Relaxed surfaces of La2ZnO2 (I4/mmm)

Miller indices refer to the conventional cell with roughly a = 4.2 Å, c = 12.9 Å. A slab's termination, or an adsorbate's site, needn't be the most stable one. Unless it was free, the lattice is the bulk crystal's, which may come from another functional.

A (107) slab (14 La, 14 O and 7 Zn atoms), relaxed in r2SCAN:
35
Lattice="4.1507 0 0 -2.0753 15.8585 0 0 0 26.9653" pbc="T T F"
La 0 3.436 7.839
O 0 5.703 8.125
O 2.075 3.792 8.762
Zn 0 11.115 8.811
La 2.075 6.191 9.082
O 0 1.825 9.505
La 2.075 15.316 9.507
Zn 0 8.934 10.2
O 0 15.781 10.383
La 2.075 2.329 10.754
La 2.075 11.559 11.252
O 2.075 13.966 11.368
Zn 0 5.045 11.611
O 0 12.145 12.367
La 0 14.497 12.495
La 2.075 7.819 12.75
O 2.075 10.197 13.134
Zn 0 1.299 13.483
O 0 8.26 13.831
La 0 10.638 14.216
La 2.075 3.96 14.471
O 2.075 6.312 14.598
Zn 2.075 13.412 15.355
O 0 4.491 15.597
La 0 6.898 15.713
La 2.075 0.27 16.211
O 2.075 2.676 16.583
Zn 2.075 9.523 16.766
O 0 0.773 17.46
La 0 3.141 17.459
La 0 12.266 17.883
Zn 2.075 7.342 18.155
O 0 14.665 18.204
O 2.075 12.754 18.84
La 2.075 15.022 19.126

A (102) slab (18 La, 18 O and 9 Zn atoms), relaxed in r2SCAN:
45
Lattice="4.1507 0 0 0 15.1893 0 0 0 30.8383" pbc="T T F"
La 0 4.871 7.402
O 2.075 5.84 7.489
O 2.075 13.978 8.156
La 0 15.018 8.47
Zn 2.075 2.447 9.056
O 0 5.768 9.453
La 2.075 12.246 9.707
La 2.075 6.884 9.769
O 0 13.323 10.033
Zn 0 9.545 10.74
La 0 4.047 11.106
Zn 2.075 1.39 11.302
O 2.075 5.291 11.48
O 2.075 12.813 11.997
La 0 13.898 12.41
Zn 0 8.273 12.768
O 0 4.503 13.412
La 2.075 10.875 13.361
La 2.075 5.575 13.801
O 0 12.063 13.92
La 0 2.425 14.606
O 2.075 3.521 15.129
Zn 2.075 14.844 15.419
O 2.075 10.979 15.709
La 0 12.075 16.232
O 0 2.436 16.919
La 2.075 8.924 17.037
O 0 9.997 17.426
La 2.075 3.625 17.477
Zn 0 6.227 18.07
La 0 0.602 18.428
O 2.075 1.686 18.841
O 2.075 9.208 19.358
Zn 2.075 13.11 19.536
La 0 10.452 19.733
Zn 0 4.955 20.098
O 0 1.177 20.806
La 2.075 2.254 21.131
La 2.075 7.616 21.069
O 0 8.732 21.385
Zn 2.075 12.053 21.782
La 0 14.671 22.368
O 2.075 0.522 22.683
O 2.075 8.66 23.349
La 0 9.629 23.436

A (102) slab (12 La, 12 O and 6 Zn atoms), relaxed in r2SCAN with the first 13 atoms held:
30
Lattice="4.1507 0 0 0 15.1893 0 0 0 26.0678" pbc="T T F"
O 2.075 0.395 11.296
Zn 2.075 4.192 11.296
O 2.075 7.989 11.296
La 0 1.387 11.943
La 2.075 13.458 12.387
O 0 6.855 13.034
Zn 0 10.652 13.034
O 0 14.45 13.034
La 2.075 7.847 13.681
La 0 4.729 14.125
Zn 2.075 1.924 14.772
O 2.075 5.721 14.772
O 2.075 13.316 14.772
O 2.075 2.523 7.918
La 0 3.402 8.453
La 2.075 0.389 8.988
O 0 1.387 9.515
O 0 9.165 9.687
Zn 0 12.872 9.8
La 2.075 10.054 10.182
La 0 7.026 10.678
La 0 14.305 15.409
La 2.075 11.305 15.927
Zn 0 8.647 16.081
O 0 12.148 16.416
O 0 5.021 16.678
Zn 2.075 1.084 16.988
La 2.075 6.054 17.062
La 0 3.296 18.154
O 2.075 4.266 18.577

A (219) slab (20 La, 20 O and 10 Zn atoms), relaxed in r2SCAN:
50
Lattice="9.2811 0 0 -2.7843 10.4988 0 0 0 26.3227" pbc="T T F"
O -0.995 7.876 7.841
La -0.007 10.007 8.016
Zn 1.761 3.232 8.314
O 1.74 8.566 8.32
La 0.763 6.564 8.382
O 4.799 9.423 9.014
La 8.403 1.087 9.167
La 6.504 7.95 9.311
Zn 7.609 4.571 9.436
O -1.809 10.132 9.441
O 3.764 0.383 9.917
La 2.841 9.351 10.245
La 4.644 2.59 10.253
Zn 3.581 5.882 10.332
O 6.508 1.12 10.54
O 0.015 1.723 11.199
Zn -0.055 7.391 11.34
La 0.935 3.96 11.418
La 1.933 0.306 11.534
O 2.827 2.495 11.741
O 5.566 3.239 12.313
La 6.492 5.452 12.491
Zn 5.554 8.854 12.595
La 7.416 1.769 12.692
O -0.956 3.957 12.877
O 1.884 4.743 13.446
La 2.793 6.931 13.63
Zn 1.871 10.345 13.728
La 3.718 3.249 13.831
O 4.643 5.461 14.01
O 7.382 6.205 14.582
La -1.004 8.395 14.789
La -0.007 4.74 14.905
Zn 0.983 1.31 14.983
O 0.913 6.977 15.124
O 3.701 7.58 15.782
Zn 6.628 2.818 15.991
La 5.565 6.111 16.07
La 4.584 9.848 16.077
O 6.445 8.317 16.405
Zn 2.601 4.129 16.887
O -0.047 9.067 16.882
La 3.705 0.75 17.012
La 1.806 7.614 17.155
O 2.626 9.776 17.309
La 0.165 2.137 17.941
O 8.469 0.135 18.003
Zn -0.833 5.469 18.009
La -1.849 9.192 18.307
O 1.923 0.824 18.481

A (118) slab (32 La, 32 O and 16 Zn atoms), relaxed in r2SCAN:
80
Lattice="11.7398 0 0 2.935 13.3519 0 0 0 26.8244" pbc="T T F"
La 11.765 3.538 8.143
La 5.903 3.606 8.09
Zn 2.983 12.059 8.279
O 7.28 5.378 8.436
O 1.411 5.279 8.506
O 4.5 5.331 8.459
O 10.429 5.327 8.509
La 11.842 7.024 8.902
La 5.847 6.989 9.087
Zn 4.627 10.247 9.195
Zn 13.064 10.272 9.163
O 7.401 2.576 9.546
La 2.825 0.8 9.607
La 8.968 0.798 9.631
O 4.391 2.591 9.55
O 1.47 2.706 9.757
O 10.329 2.7 9.76
La 8.784 4.602 10.03
La 3.01 4.59 10.061
Zn 2.956 8.609 10.165
Zn 8.889 7.965 10.746
La 8.82 11.587 10.979
O 4.437 0.1 11.122
O 7.364 0.114 11.171
La 2.96 11.841 11.342
O 1.524 0.336 11.44
La 5.884 2.042 11.437
O 10.251 0.352 11.489
La 11.781 2.187 11.655
Zn 5.988 5.404 11.907
Zn 11.526 5.632 11.878
La 11.813 9.179 12.229
La 5.81 9.193 12.406
O 7.382 10.975 12.67
O 10.281 10.994 12.66
O 13.147 11.091 12.94
O 4.457 11.092 12.986
La 6.022 12.917 13.127
La 11.634 12.904 13.148
Zn 8.619 3.159 13.361
Zn 3.121 2.9 13.463
La 3.041 6.507 13.676
La 8.653 6.494 13.698
O 10.217 8.319 13.839
O 13.268 8.32 13.884
O 4.394 8.417 14.164
O 7.292 8.436 14.154
La 8.865 10.218 14.418
La 2.862 10.232 14.596
Zn 0.214 0.427 14.946
Zn 5.751 0.655 14.918
La 11.699 3.872 15.169
O 1.489 5.707 15.335
La 5.856 4.017 15.387
O 10.215 5.723 15.384
La 11.715 7.57 15.482
O 4.376 5.945 15.653
O 7.303 5.959 15.702
La 5.855 7.824 15.845
Zn 5.786 11.446 16.079
Zn 11.719 10.802 16.659
La 2.956 1.457 16.794
La 8.73 1.469 16.763
O 1.411 3.359 17.064
O 10.27 3.353 17.067
La 2.772 5.261 17.194
La 8.914 5.259 17.217
O 4.338 3.483 17.278
O 7.349 3.468 17.274
Zn 10.047 9.164 17.629
Zn 13.351 9.139 17.661
La 8.828 12.422 17.737
La 2.833 12.387 17.922
O 1.311 0.732 18.315
O 10.328 0.78 18.318
O 4.46 0.681 18.388
O 7.24 0.728 18.366
Zn 11.692 7.352 18.545
La 5.836 2.453 18.734
La 11.715 2.521 18.681

A (105) slab (12 La, 12 O and 6 Zn atoms), relaxed in r2SCAN with the first 12 atoms held:
30
Lattice="4.1507 0 0 -2.0753 12.1707 0 0 0 28.1119" pbc="T T F"
O 2.075 12.063 11.616
Zn 2.075 5.093 12.158
O 0 10.294 12.7
La 0 7.905 12.775
La 2.075 10.913 13.71
O 2.075 8.524 13.785
Zn 2.075 1.554 14.327
La 0 4.367 14.944
O 0 6.755 14.869
La 2.075 7.374 15.879
O 2.075 4.985 15.954
Zn 0 10.186 16.496
Zn 2.075 10.47 8.285
La 2.075 2.793 8.484
O 2.075 5.096 8.461
O 0 3.346 9.332
La 0 5.746 9.304
Zn 2.075 8.591 10.048
O 2.075 1.641 10.446
La 0 11.359 10.629
La 0 2.23 11.547
La 0 0.912 17.135
O 0 3.289 17.138
La 2.075 3.965 18.024
O 2.075 1.543 18.296
Zn 0 6.809 18.422
La 2.075 9.48 19.193
O 2.075 11.887 19.276
O 0 10.055 20.094
La 2.075 0.175 20.156

A (001) slab (4 La, 4 O and 2 Zn atoms), relaxed in RPBE with the first 6 atoms held:
10
Lattice="4.2066 0 0 0 4.2066 0 0 0 26.5897" pbc="T T F"
La 0 0 6.737
O 2.103 0 7.705
O 0 2.103 7.705
La 2.103 2.103 9.048
Zn 0 0 11.007
La 2.103 2.103 13.083
O 2.103 0 14.314
O 0 2.103 14.314
La 0 0 15.429
Zn 2.103 2.103 17.524

A (001) slab with H added as an adsorbate (1 H, 8 La, 8 O and 4 Zn atoms), relaxed in RPBE with the first 12 atoms held:
21
Lattice="4.2066 4.2066 0 -4.2066 4.2066 0 0 0 26.5897" pbc="T T F"
Zn -2.103 2.103 6.63
Zn 2.103 2.103 6.63
La 0 0 8.687
La 0 4.207 8.687
O 0 2.103 9.826
O -2.103 4.207 9.826
O 2.103 4.207 9.826
O 0 6.31 9.826
La -2.103 2.103 11.007
La 2.103 2.103 11.007
Zn 0 0 13.083
Zn 0 4.207 13.083
La -2.026 6.31 15.056
La 2.044 6.31 15.055
O 0.009 2.103 16.177
O -2.094 4.207 16.432
O 2.112 4.206 16.432
O 0.011 6.31 16.507
La 0.01 0.112 17.388
La 0.01 4.095 17.388
H 0.019 2.103 18.964

A (001) slab with H added as an adsorbate (1 H, 8 La, 8 O and 4 Zn atoms), relaxed in RPBE with the first 12 atoms held:
21
Lattice="4.2066 4.2066 0 -4.2066 4.2066 0 0 0 26.5897" pbc="T T F"
Zn -2.103 2.103 6.63
Zn 2.103 2.103 6.63
La 0 0 8.687
La 0 4.207 8.687
O 0 2.103 9.826
O -2.103 4.207 9.826
O 2.103 4.207 9.826
O 0 6.31 9.826
La -2.103 2.103 11.007
La 2.103 2.103 11.007
Zn 0 0 13.083
Zn 0 4.207 13.083
La -2.079 2.128 15.084
La 2.073 2.073 15.117
O 2.093 4.235 16.294
O 0.028 6.3 16.294
O -0.022 2.115 16.431
O -2.092 4.185 16.431
La 4.132 4.132 17.429
La 0.02 4.227 17.424
H 2.611 2.611 18.694

A (001) slab with OH added as an adsorbate (1 H, 8 La, 9 O and 4 Zn atoms), relaxed in RPBE with the first 12 atoms held:
22
Lattice="4.2066 4.2066 0 -4.2066 4.2066 0 0 0 26.5897" pbc="T T F"
Zn -2.103 2.103 6.63
Zn 2.103 2.103 6.63
La 0 0 8.687
La 0 4.207 8.687
O 0 2.103 9.826
O -2.103 4.207 9.826
O 2.103 4.207 9.826
O 0 6.31 9.826
La -2.103 2.103 11.007
La 2.103 2.103 11.007
Zn 0 0 13.083
Zn 0 4.207 13.083
La -2.027 6.308 15.084
La 2.027 6.308 15.084
O 0 2.102 16.157
O -2.103 4.205 16.421
O 2.103 4.205 16.421
O 0 6.309 16.502
La 0 0.124 17.432
La 0 4.079 17.432
O 0 2.101 19.01
H 0 2.105 19.98

A (001) slab with OH added as an adsorbate (1 H, 8 La, 9 O and 4 Zn atoms), relaxed in RPBE with the first 12 atoms held:
22
Lattice="4.2066 4.2066 0 -4.2066 4.2066 0 0 0 26.5897" pbc="T T F"
Zn -2.103 2.103 6.63
Zn 2.103 2.103 6.63
La 0 0 8.687
La 0 4.207 8.687
O 0 2.103 9.826
O -2.103 4.207 9.826
O 2.103 4.207 9.826
O 0 6.31 9.826
La -2.103 2.103 11.007
La 2.103 2.103 11.007
Zn 0 0 13.083
Zn 0 4.207 13.083
La -2.126 2.126 15.078
La -2.066 6.273 15.088
O -0.012 2.082 16.285
O 2.125 4.219 16.285
O -2.12 4.193 16.446
O 0.013 6.327 16.446
La -0.02 0.02 17.403
La 0.086 4.121 17.454
O 1.298 2.909 19.064
H 1.424 2.782 20.016

A (001) slab with N added as an adsorbate (8 La, 1 N, 8 O and 4 Zn atoms), relaxed in RPBE with the first 12 atoms held:
21
Lattice="4.2066 4.2066 0 -4.2066 4.2066 0 0 0 26.5897" pbc="T T F"
La 0 0 6.737
La 0 4.207 6.737
O 0 2.103 7.705
O -2.103 4.207 7.705
O 2.103 4.207 7.705
O 0 6.31 7.705
La -2.103 2.103 9.048
La 2.103 2.103 9.048
Zn 0 0 11.007
Zn 0 4.207 11.007
La -2.103 2.103 13.083
La 2.103 2.103 13.083
O -2.103 4.207 14.021
O 2.103 4.207 14.173
O 0 2.103 14.299
O 0 6.31 14.299
La -4.12 4.207 15.494
La -0.086 4.207 15.494
N -2.103 4.208 16.984
Zn -2.103 2.324 17.541
Zn -2.103 6.092 17.54

A (001) slab with N added as an adsorbate (8 La, 1 N, 8 O and 4 Zn atoms), relaxed in RPBE with the first 12 atoms held:
21
Lattice="4.2066 4.2066 0 -4.2066 4.2066 0 0 0 26.5897" pbc="T T F"
Zn -2.103 2.103 6.63
Zn 2.103 2.103 6.63
La 0 0 8.687
La 0 4.207 8.687
O 0 2.103 9.826
O -2.103 4.207 9.826
O 2.103 4.207 9.826
O 0 6.31 9.826
La -2.103 2.103 11.007
La 2.103 2.103 11.007
Zn 0 0 13.083
Zn 0 4.207 13.083
La 2.005 6.31 15.449
La -1.988 6.31 15.45
O 0.009 2.103 16.126
O -2.094 4.206 16.575
O 2.112 4.207 16.575
O 0.009 6.31 16.553
La 0.01 0.279 17.837
La 0.01 3.928 17.837
N 0.013 2.103 18.998

A (001) slab (8 La, 8 O and 4 Zn atoms), relaxed in RPBE with the first 12 atoms held:
20
Lattice="4.2066 4.2066 0 -4.2066 4.2066 0 0 0 26.5897" pbc="T T F"
La 0 0 6.737
La 0 4.207 6.737
O 0 2.103 7.705
O -2.103 4.207 7.705
O 2.103 4.207 7.705
O 0 6.31 7.705
La -2.103 2.103 9.048
La 2.103 2.103 9.048
Zn 0 0 11.007
Zn 0 4.207 11.007
La -2.103 2.103 13.083
La 2.103 2.103 13.083
O 0 2.103 14.314
O -2.103 4.207 14.312
O 2.103 4.207 14.314
O 0 6.31 14.314
La 0.001 0 15.43
La -0.001 4.207 15.43
Zn -2.103 2.174 17.522
Zn -2.103 6.239 17.522

A (001) slab with La2O2 beyond the crystal's formula (4 La, 4 O and 1 Zn atoms), relaxed in r2SCAN:
9
Lattice="4.1507 0 0 0 4.1507 0 0 0 24.3688" pbc="T T F"
La 0 0 7.886
O 2.075 0 8.876
O 0 2.075 8.876
La 2.075 2.075 10.204
Zn 0 0 12.184
La 2.075 2.075 14.165
O 2.075 0 15.492
O 0 2.075 15.492
La 0 0 16.483

A (001) slab (8 La, 8 O and 4 Zn atoms), relaxed in r2SCAN:
20
Lattice="4.1507 0 0 0 8.3013 0 0 0 28.3602" pbc="T T F"
Zn 0 0 7.896
La 2.075 2 9.85
La 2.075 6.301 9.85
O 2.075 4.151 10.792
O 0 2.058 10.938
O 0 6.244 10.938
O 2.075 0 11.027
La 0 4.151 12.117
La 0 0 12.256
Zn 2.075 2.075 14.18
Zn 2.075 6.226 14.18
La 0 4.151 16.104
La 0 0 16.243
O 2.075 4.151 17.333
O 0 2.093 17.422
O 0 6.208 17.422
O 2.075 0 17.569
La 2.075 2.151 18.511
La 2.075 6.151 18.511
Zn 0 4.151 20.464

A (001) slab with La2Zn beyond the crystal's formula (4 La, 2 O and 2 Zn atoms), relaxed in r2SCAN:
8
Lattice="4.1507 0 0 0 4.1507 0 0 0 25.9915" pbc="T T F"
La 0 0 8.106
Zn 2.075 2.075 9.318
La 0 0 11.816
O 2.075 0 12.996
O 0 2.075 12.996
La 2.075 2.075 14.176
Zn 0 0 16.674
La 2.075 2.075 17.885
